Relaxed structures: Fm-3m CaO(100) on I-42d SiO2(110)

9 cells of CaO(100) on 4 of SiO2(110), with [01-1] along [1-11]; the film is strained by +1.5% and −3.9% in the plane and +0.9% along its normal. The learned potential PET-MAD placed the film on the substrate, for up to three pairs of terminations. DFT then relaxed up to 6 Å on each side of the interface, with the rest of the substrate held and the rest of the film rigid, and the same atoms of each slab alone.

The interface (72 Ca, 160 O and 44 Si atoms), relaxed in r2SCAN+rVV10:
276
Lattice="10.0499 0 0 -0.5495 10.0349 0 0 0 50.4" pbc="T T F"
O 0.726 2.079 6.577
O 5.751 2.079 6.577
O 0.452 7.096 6.577
O 5.477 7.096 6.577
Si 1.906 2.477 7.433
Si 6.931 2.477 7.433
Si 1.631 7.495 7.433
Si 6.656 7.495 7.433
O 2.495 3.944 7.711
O 7.52 3.944 7.711
O 2.22 8.961 7.711
O 7.245 8.961 7.711
O 2.734 1.488 8.399
O 7.759 1.488 8.399
O 2.459 6.505 8.399
O 7.484 6.505 8.399
Si 2.254 4.988 8.922
Si 7.279 4.988 8.922
Si 1.98 10.005 8.922
Si 7.005 10.005 8.922
O 0.75 4.742 9.454
O 5.775 4.742 9.454
O 0.476 9.76 9.454
O 5.501 9.76 9.454
O 3.265 4.736 10.149
O 8.29 4.736 10.149
O 2.99 9.754 10.149
O 8.015 9.754 10.149
Si 0.012 0 10.675
Si 5.037 0 10.675
Si -0.263 5.017 10.675
Si 4.762 5.017 10.675
O 0.188 1.528 11.163
O 5.213 1.528 11.163
O -0.087 6.546 11.163
O 4.938 6.546 11.163
O 0.05 4.034 11.914
O 5.075 4.034 11.914
O -0.225 9.051 11.914
O 4.8 9.051 11.914
Si -0.137 2.509 12.405
Si 4.888 2.509 12.405
Si -0.412 7.526 12.405
Si 4.613 7.526 12.405
O 3.375 2.238 12.896
O 8.4 2.238 12.896
O 3.1 7.255 12.896
O 8.125 7.255 12.896
O 0.863 2.238 13.642
O 5.888 2.238 13.642
O 0.588 7.255 13.642
O 5.613 7.255 13.642
Si 2.375 2.509 14.133
Si 7.4 2.509 14.133
Si 2.1 7.526 14.133
Si 7.125 7.526 14.133
O 2.563 4.034 14.624
O 7.588 4.034 14.624
O 2.288 9.051 14.624
O 7.313 9.051 14.624
O 2.7 1.525 15.369
O 7.725 1.525 15.369
O 2.425 6.543 15.369
O 7.45 6.543 15.369
Si 2.513 0 15.86
Si 7.537 0 15.86
Si 2.238 5.017 15.86
Si 7.263 5.017 15.86
O 0.725 4.747 16.351
O 5.75 4.747 16.351
O 0.45 9.764 16.351
O 5.475 9.764 16.351
O 3.238 4.747 17.096
O 8.263 4.747 17.096
O 2.963 9.764 17.096
O 7.988 9.764 17.096
Si 0 0 17.587
Si 5.025 0 17.587
Si -0.275 5.017 17.587
Si 4.75 5.017 17.587
O 0.188 1.525 18.078
O 5.213 1.525 18.078
O -0.087 6.543 18.078
O 4.938 6.543 18.078
O 0.05 4.034 18.824
O 5.075 4.034 18.824
O -0.225 9.051 18.824
O 4.8 9.051 18.824
Si -0.137 2.509 19.315
Si 4.888 2.509 19.315
Si -0.412 7.526 19.315
Si 4.613 7.526 19.315
O 3.064 7.2 19.602
O 8.165 7.026 19.784
O 3.392 2.293 19.883
O 8.427 2.456 19.988
O 0.877 2.165 20.519
O 5.599 7.191 20.538
O 0.609 7.297 20.544
O 5.903 2.325 20.565
Si 2.159 7.579 20.865
Si 7.141 7.421 20.965
Si 2.341 2.482 21.095
Si 7.365 2.551 21.217
O 7.484 8.985 21.191
O 2.518 9.114 21.217
O 2.354 3.998 21.668
O 7.397 3.927 22.115
O 2.62 6.62 22.078
O 7.654 1.365 22.27
O 2.657 1.457 22.308
O 7.354 6.54 22.315
Si 6.993 9.81 22.502
O 5.444 9.335 22.644
Si 2.036 9.894 22.558
Si 2.238 5.201 22.723
O 0.531 9.339 22.765
Si 7.272 5.164 23.167
O 0.765 5.364 23.351
O 8.008 9.395 23.683
O 3.03 9.509 23.789
O 3.269 4.928 23.946
Si 4.584 8.981 23.983
O 5.894 5.086 24.069
Si -0.461 9.22 24.056
O 4.485 7.338 24.16
O 8.477 5.195 24.28
Si -0.145 5.987 24.535
O -0.376 7.604 24.515
Si 4.495 5.788 24.588
O 0.535 0.254 25.117
O 5.381 9.555 25.19
O 0.464 5.681 26.016
O 4.242 5.699 26.194
Ca 2.361 0.65 26.73
Ca 2.39 3.919 26.734
Ca 9.181 0.825 26.849
Ca 5.556 7.747 26.835
Ca 5.792 0.805 26.945
Ca 5.822 4.063 26.941
Ca 8.975 4.076 26.939
O 4.06 2.453 26.978
Ca 2.107 7.524 26.989
Ca 8.757 7.589 27.015
O 0.73 2.531 27.061
O 7.442 2.462 27.052
O 7.312 5.809 27.096
O 3.591 9.072 27.17
O 7.21 9.147 27.232
O 0.499 8.892 27.291
O 2.325 4.224 29.181
Ca 4.074 2.431 29.32
Ca 0.762 2.454 29.341
O 5.641 4.15 29.342
O 9.048 4.158 29.345
O 2.485 0.808 29.442
O 5.838 0.802 29.411
O 9.211 0.819 29.436
Ca 7.46 2.438 29.393
Ca 7.244 5.828 29.364
O 2.185 7.35 29.365
O 8.883 7.424 29.441
O 5.463 7.475 29.362
Ca 0.352 9.183 29.442
Ca 3.686 9.165 29.397
Ca 7.064 9.182 29.435
Ca 0.543 5.806 29.514
Ca 3.943 5.803 29.474
Ca 2.507 0.79 31.808
Ca 5.856 0.79 31.808
Ca 9.206 0.79 31.808
O 0.74 2.462 31.808
O 4.09 2.462 31.808
O 7.44 2.462 31.808
Ca 2.323 4.135 31.808
Ca 5.673 4.135 31.808
Ca 9.023 4.135 31.808
O 0.557 5.807 31.808
O 3.907 5.807 31.808
O 7.257 5.807 31.808
Ca 2.14 7.48 31.808
Ca 5.49 7.48 31.808
Ca 8.84 7.48 31.808
O 0.373 9.152 31.808
O 3.724 9.152 31.808
O 7.074 9.152 31.808
O 2.507 0.79 34.226
O 5.856 0.79 34.226
O 9.206 0.79 34.226
Ca 0.74 2.462 34.226
Ca 4.09 2.462 34.226
Ca 7.44 2.462 34.226
O 2.323 4.135 34.226
O 5.673 4.135 34.226
O 9.023 4.135 34.226
Ca 0.557 5.807 34.226
Ca 3.907 5.807 34.226
Ca 7.257 5.807 34.226
O 2.14 7.48 34.226
O 5.49 7.48 34.226
O 8.84 7.48 34.226
Ca 0.373 9.152 34.226
Ca 3.724 9.152 34.226
Ca 7.074 9.152 34.226
Ca 2.507 0.79 36.645
Ca 5.856 0.79 36.645
Ca 9.206 0.79 36.645
O 0.74 2.462 36.645
O 4.09 2.462 36.645
O 7.44 2.462 36.645
Ca 2.323 4.135 36.645
Ca 5.673 4.135 36.645
Ca 9.023 4.135 36.645
O 0.557 5.807 36.645
O 3.907 5.807 36.645
O 7.257 5.807 36.645
Ca 2.14 7.48 36.645
Ca 5.49 7.48 36.645
Ca 8.84 7.48 36.645
O 0.373 9.152 36.645
O 3.724 9.152 36.645
O 7.074 9.152 36.645
O 2.507 0.79 39.064
O 5.856 0.79 39.064
O 9.206 0.79 39.064
Ca 0.74 2.462 39.064
Ca 4.09 2.462 39.064
Ca 7.44 2.462 39.064
O 2.323 4.135 39.064
O 5.673 4.135 39.064
O 9.023 4.135 39.064
Ca 0.557 5.807 39.064
Ca 3.907 5.807 39.064
Ca 7.257 5.807 39.064
O 2.14 7.48 39.064
O 5.49 7.48 39.064
O 8.84 7.48 39.064
Ca 0.373 9.152 39.064
Ca 3.724 9.152 39.064
Ca 7.074 9.152 39.064
Ca 2.509 0.79 41.471
Ca 5.859 0.79 41.471
Ca 9.209 0.79 41.471
O 0.739 2.464 41.461
O 4.089 2.464 41.461
O 7.439 2.464 41.461
Ca 2.326 4.135 41.471
Ca 5.676 4.135 41.471
Ca 9.026 4.135 41.471
O 0.556 5.809 41.461
O 3.906 5.809 41.461
O 7.256 5.809 41.461
Ca 2.143 7.48 41.471
Ca 5.493 7.48 41.471
Ca 8.843 7.48 41.471
O 0.373 9.154 41.461
O 3.723 9.154 41.461
O 7.073 9.154 41.461
O 2.507 0.788 43.825
O 5.857 0.788 43.825
O 9.207 0.788 43.825
O 2.324 4.133 43.825
O 5.673 4.133 43.825
O 9.024 4.133 43.825
O 2.14 7.478 43.825
O 5.49 7.478 43.825
O 8.84 7.478 43.825
Ca 0.741 2.461 43.862
Ca 4.091 2.461 43.862
Ca 7.441 2.461 43.862
Ca 0.557 5.806 43.862
Ca 3.907 5.806 43.862
Ca 7.257 5.806 43.862
Ca 0.374 9.15 43.862
Ca 3.724 9.15 43.862
Ca 7.074 9.15 43.862

The strained slab of Fm-3m CaO(100) alone (72 Ca and 72 O atoms), relaxed in r2SCAN+rVV10:
144
Lattice="10.0499 0 0 -0.5495 10.0349 0 0 0 30.24" pbc="T T F"
Ca 2.503 0.804 6.707
Ca 5.852 0.804 6.707
Ca 9.202 0.804 6.707
O 0.736 2.476 6.731
O 4.085 2.476 6.731
O 7.435 2.476 6.731
Ca 2.319 4.149 6.707
Ca 5.669 4.149 6.707
Ca 9.019 4.149 6.707
O 0.552 5.821 6.731
O 3.902 5.821 6.731
O 7.252 5.821 6.731
Ca 2.136 7.494 6.707
Ca 5.486 7.494 6.707
Ca 8.836 7.494 6.707
O 0.369 9.166 6.731
O 3.719 9.166 6.731
O 7.069 9.166 6.731
O 2.502 0.804 9.076
O 5.852 0.804 9.076
O 9.202 0.804 9.076
Ca 0.736 2.477 9.087
Ca 4.086 2.477 9.087
Ca 7.436 2.477 9.087
O 2.319 4.149 9.076
O 5.669 4.149 9.076
O 9.019 4.149 9.076
Ca 0.553 5.821 9.087
Ca 3.903 5.821 9.087
Ca 7.253 5.821 9.087
O 2.136 7.494 9.076
O 5.486 7.494 9.076
O 8.836 7.494 9.076
Ca 0.369 9.166 9.087
Ca 3.719 9.166 9.087
Ca 7.069 9.166 9.087
Ca 2.502 0.805 11.489
Ca 5.852 0.805 11.489
Ca 9.202 0.805 11.489
O 0.736 2.477 11.489
O 4.086 2.477 11.489
O 7.436 2.477 11.489
Ca 2.319 4.15 11.489
Ca 5.669 4.15 11.489
Ca 9.019 4.15 11.489
O 0.553 5.822 11.489
O 3.903 5.822 11.489
O 7.253 5.822 11.489
Ca 2.136 7.495 11.489
Ca 5.486 7.495 11.489
Ca 8.836 7.495 11.489
O 0.369 9.167 11.489
O 3.719 9.167 11.489
O 7.069 9.167 11.489
O 2.502 0.805 13.908
O 5.852 0.805 13.908
O 9.202 0.805 13.908
Ca 0.736 2.477 13.908
Ca 4.086 2.477 13.908
Ca 7.436 2.477 13.908
O 2.319 4.15 13.908
O 5.669 4.15 13.908
O 9.019 4.15 13.908
Ca 0.553 5.822 13.908
Ca 3.903 5.822 13.908
Ca 7.253 5.822 13.908
O 2.136 7.495 13.908
O 5.486 7.495 13.908
O 8.836 7.495 13.908
Ca 0.369 9.167 13.908
Ca 3.719 9.167 13.908
Ca 7.069 9.167 13.908
Ca 2.502 0.805 16.327
Ca 5.852 0.805 16.327
Ca 9.202 0.805 16.327
O 0.736 2.477 16.327
O 4.086 2.477 16.327
O 7.436 2.477 16.327
Ca 2.319 4.15 16.327
Ca 5.669 4.15 16.327
Ca 9.019 4.15 16.327
O 0.553 5.822 16.327
O 3.903 5.822 16.327
O 7.253 5.822 16.327
Ca 2.136 7.495 16.327
Ca 5.486 7.495 16.327
Ca 8.836 7.495 16.327
O 0.369 9.167 16.327
O 3.719 9.167 16.327
O 7.069 9.167 16.327
O 2.502 0.805 18.745
O 5.852 0.805 18.745
O 9.202 0.805 18.745
Ca 0.736 2.477 18.745
Ca 4.086 2.477 18.745
Ca 7.436 2.477 18.745
O 2.319 4.15 18.745
O 5.669 4.15 18.745
O 9.019 4.15 18.745
Ca 0.553 5.822 18.745
Ca 3.903 5.822 18.745
Ca 7.253 5.822 18.745
O 2.136 7.495 18.745
O 5.486 7.495 18.745
O 8.836 7.495 18.745
Ca 0.369 9.167 18.745
Ca 3.719 9.167 18.745
Ca 7.069 9.167 18.745
O 0.735 2.479 21.142
O 4.085 2.479 21.142
O 7.435 2.479 21.142
O 0.552 5.824 21.142
O 3.901 5.824 21.142
O 7.252 5.824 21.142
O 0.368 9.168 21.142
O 3.718 9.168 21.142
O 7.068 9.168 21.142
Ca 2.505 0.804 21.153
Ca 5.855 0.804 21.153
Ca 9.205 0.804 21.153
Ca 2.322 4.149 21.153
Ca 5.672 4.149 21.153
Ca 9.022 4.149 21.153
Ca 2.139 7.494 21.153
Ca 5.489 7.494 21.153
Ca 8.839 7.494 21.153
O 2.503 0.802 23.507
O 5.853 0.802 23.507
O 9.203 0.802 23.507
Ca 0.736 2.475 23.544
Ca 4.086 2.475 23.544
Ca 7.436 2.475 23.544
O 2.319 4.147 23.507
O 5.669 4.147 23.507
O 9.019 4.147 23.507
Ca 0.553 5.82 23.544
Ca 3.903 5.82 23.544
Ca 7.253 5.82 23.544
O 2.136 7.492 23.507
O 5.486 7.492 23.507
O 8.836 7.492 23.507
Ca 0.37 9.165 23.544
Ca 3.72 9.165 23.544
Ca 7.07 9.165 23.544
